Relaxed structures from a DFT study of a free-standing (011) film of 16 cation layers cut from monoclinic (P21/c) HfO2; bare

They can include metastable forms, forms that only their symmetry keeps from distorting, and reference structures, such as a clean host or a free molecule. Many lattices were held, and may come from another functional. Learned potentials proposed many of the starting structures, and made any amorphous part.

A film (32 Hf and 64 O atoms), relaxed in r2SCAN+rVV10:
96
Lattice="5.0868 0 0 0.8486 7.3276 0 0 0 42" pbc="T T F"
O 3.396 0.072 7
O 0.774 2.753 7.145
O 1.605 6.256 7.298
Hf 1.737 0.85 7.626
Hf 2.097 4.269 7.554
O 4 4.749 8.016
O 2.918 2.463 8.279
Hf 5.009 6.474 8.608
O 0.142 0.99 9.085
Hf 4.66 3 9.082
O 1.124 4.54 9.236
O 3.281 7.288 9.375
O 3.506 3.718 10.652
O 5.674 6.425 10.817
Hf 1.281 0.592 10.949
O 0.689 2.642 10.962
Hf 1.741 4.589 11.278
O 3.058 1.177 11.811
O 2.862 6.157 11.904
Hf 4.195 2.751 12.444
O 5.253 4.677 12.74
Hf 4.632 6.72 12.744
O 0.252 0.886 12.86
O 2.451 3.638 13.027
O 2.643 0.04 14.33
O 4.827 2.783 14.489
Hf 1.303 4.279 14.605
O 5.769 6.319 14.625
Hf 0.887 0.918 14.898
O 2.018 2.495 15.542
O 3.062 4.846 15.478
Hf 4.197 6.425 16.112
O 4.405 1.025 16.389
Hf 3.774 3.062 16.42
O 5.341 4.554 16.521
O 2.444 7.306 16.682
O 2.637 3.706 17.994
O 4.827 6.459 18.153
Hf 0.458 0.623 18.255
O 4.916 2.662 18.289
Hf 0.884 4.591 18.56
O 2.213 1.191 19.138
O 2.019 6.167 19.199
Hf 3.348 2.766 19.778
O 4.402 4.696 20.049
Hf 3.773 6.734 20.081
O 4.492 0.898 20.184
O 1.594 3.651 20.344
O 1.789 0.05 21.655
O 3.978 2.803 21.816
Hf 5.545 4.294 21.918
O 4.916 6.333 21.95
Hf 5.121 0.935 22.221
O 2.212 4.862 22.8
O 1.17 2.51 22.861
Hf 3.348 6.437 23.439
O 3.554 1.039 23.711
Hf 2.925 3.078 23.744
O 4.491 4.57 23.847
O 1.594 7.322 24.006
O 1.789 3.723 25.318
O 3.978 6.475 25.478
Hf 4.697 0.64 25.58
O 4.067 2.677 25.61
Hf 5.122 4.604 25.888
O 1.367 1.206 26.457
O 1.17 6.183 26.522
Hf 2.498 2.783 27.101
O 3.551 4.709 27.375
Hf 2.93 6.75 27.394
O 3.645 0.918 27.511
O 0.742 3.661 27.669
O 0.936 0.063 28.973
O 3.133 2.814 29.14
Hf 4.69 4.309 29.255
O 4.068 6.352 29.259
Hf 4.278 0.95 29.556
O 1.374 4.872 30.095
O 0.329 2.524 30.189
Hf 2.495 6.44 30.722
O 2.699 1.059 31.039
Hf 2.105 3.109 31.051
O 3.648 4.604 31.183
O 5.816 7.311 31.348
O 0.956 3.742 32.625
O 3.113 6.488 32.765
Hf 3.816 0.702 32.919
O 3.246 2.711 32.916
Hf 4.314 4.556 33.392
O 0.471 1.238 33.72
O 5.323 6.28 33.985
Hf 1.652 2.852 34.374
Hf 2.14 6.76 34.447
O 2.633 4.772 34.703
O 2.613 0.948 34.857
O 5.079 3.629 35
